Relaxed crystal structures

Hf4NiBi2 (I4/mcm), relaxed in r2SCAN:
{"group": "I4/mcm", "cell": {"a": 11.116, "c": 5.061}, "sites": [["Hf", "16k", 0.082, 0.1981, 0], ["Ni", "4a", 0, 0, 0.25], ["Bi", "8h", 0.1402, 0.6402, 0]]}

Ca3Pd2Bi3 (Cmcm), relaxed in r2SCAN:
{"group": "Cmcm", "cell": {"a": 4.672, "b": 11.406, "c": 15.846}, "sites": [["Ca", "4c", 0, 0.1432, 0.25], ["Ca", "8f", 0, 0.4161, 0.1103], ["Pd", "8f", 0, 0.2974, 0.6079], ["Bi", "4c", 0, 0.8491, 0.25], ["Bi", "8f", 0, 0.1282, 0.0347]]}

Dy5Ru2Bi (I4/mcm), relaxed in r2SCAN:
{"group": "I4/mcm", "cell": {"a": 7.715, "c": 13.657}, "sites": [["Dy", "4c", 0, 0, 0], ["Dy", "16l", 0.1552, 0.6552, 0.1307], ["Ru", "8h", 0.3578, 0.8578, 0], ["Bi", "4a", 0, 0, 0.25]]}

Ti5CuBi3 (P63/mcm), relaxed in revTPSS:
{"group": "P6_3/mcm", "cell": {"a": 8.285, "c": 5.548}, "sites": [["Ti", "4d", "1/3", "2/3", 0], ["Ti", "6g", 0.2637, 0, 0.25], ["Cu", "2b", 0, 0, 0], ["Bi", "6g", 0.6171, 0, 0.25]]}
